Relaxed crystal structures

Nd2ThSi4 (Immm), relaxed in r2SCAN:
{"group": "Immm", "cell": {"a": 3.999, "b": 4.408, "c": 17.84}, "sites": [["Nd", "4i", 0, 0, 0.1816], ["Th", "2b", 0, 0.5, 0.5], ["Si", "4i", 0, 0, 0.356], ["Si", "4j", 0.5, 0, 0.435]]}

Th3Si4 (Immm), relaxed in r2SCAN:
{"group": "Immm", "cell": {"a": 4.124, "b": 4.31, "c": 17.828}, "sites": [["Th", "2a", 0, 0, 0], ["Th", "4j", 0.5, 0, 0.1831], ["Si", "4i", 0, 0, 0.4346], ["Si", "4j", 0.5, 0, 0.3586]]}

ThSi (Cmcm), no spin, relaxed in r2SCAN:
{"group": "Cmcm", "cell": {"a": 4.318, "b": 10.935, "c": 4.14}, "sites": [["Th", "4c", 0, 0.1406, 0.25], ["Si", "4c", 0, 0.4259, 0.25]]}

ThSi (Pnma), relaxed in PBEsol:
{"group": "Pnma", "cell": {"a": 7.902, "b": 4.077, "c": 5.84}, "sites": [["Th", "4c", 0.1797, 0.25, 0.1226], ["Si", "4c", 0.0373, 0.25, 0.6253]]}

Th5Si6 (Cmmm), relaxed in r2SCAN:
{"group": "Cmmm", "cell": {"a": 4.136, "b": 28.76, "c": 4.307}, "sites": [["Th", "2a", 0, 0, 0], ["Th", "4i", 0, 0.3866, 0], ["Th", "4j", 0, 0.1961, 0.5], ["Si", "4i", 0, 0.2778, 0], ["Si", "4j", 0, 0.088, 0.5], ["Si", "4j", 0, 0.4593, 0.5]]}

Th3Si2 (P4/mbm), relaxed in r2SCAN:
{"group": "P4/mbm", "cell": {"a": 7.856, "c": 4.167}, "sites": [["Th", "2a", 0, 0, 0], ["Th", "4h", 0.1807, 0.6807, 0.5], ["Si", "4g", 0.3877, 0.8877, 0]]}

NdTh5 (P4/mmm), relaxed in r2SCAN:
{"group": "P4/mmm", "cell": {"a": 3.575, "c": 15.272}, "sites": [["Nd", "1a", 0, 0, 0], ["Th", "1d", 0.5, 0.5, 0.5], ["Th", "2g", 0, 0, 0.3366], ["Th", "2h", 0.5, 0.5, 0.1735]]}

NdTh (R-3m), relaxed in r2SCAN:
{"group": "R-3m", "cell": {"a": 3.609, "c": 17.74}, "sites": [["Nd", "3a", 0, 0, 0], ["Th", "3b", 0, 0, 0.5]]}

Nd2Th3 (R-3m), relaxed in r2SCAN:
{"group": "R-3m", "cell": {"a": 3.599, "c": 44.517}, "sites": [["Nd", "6c", 0, 0, 0.2025], ["Th", "3a", 0, 0, 0], ["Th", "6c", 0, 0, 0.398]]}

NdTh8 (I4/mmm), relaxed in r2SCAN:
{"group": "I4/mmm", "cell": {"a": 10.729, "c": 5.039}, "sites": [["Nd", "2a", 0, 0, 0], ["Th", "8h", 0.332, 0.332, 0], ["Th", "8i", 0.334, 0, 0]]}

Nd3Th8 (R-3m), relaxed in r2SCAN:
{"group": "R-3m", "cell": {"a": 3.582, "c": 97.085}, "sites": [["Nd", "3a", 0, 0, 0], ["Nd", "6c", 0, 0, 0.2724], ["Th", "6c", 0, 0, 0.0919], ["Th", "6c", 0, 0, 0.1817], ["Th", "6c", 0, 0, 0.3638], ["Th", "6c", 0, 0, 0.455]]}

Th5Si6 (Cmmm), relaxed in PBEsol:
{"group": "Cmmm", "cell": {"a": 4.091, "b": 28.498, "c": 4.259}, "sites": [["Th", "2a", 0, 0, 0], ["Th", "4i", 0, 0.3861, 0], ["Th", "4j", 0, 0.1962, 0.5], ["Si", "4i", 0, 0.2778, 0], ["Si", "4j", 0, 0.0888, 0.5], ["Si", "4j", 0, 0.4591, 0.5]]}
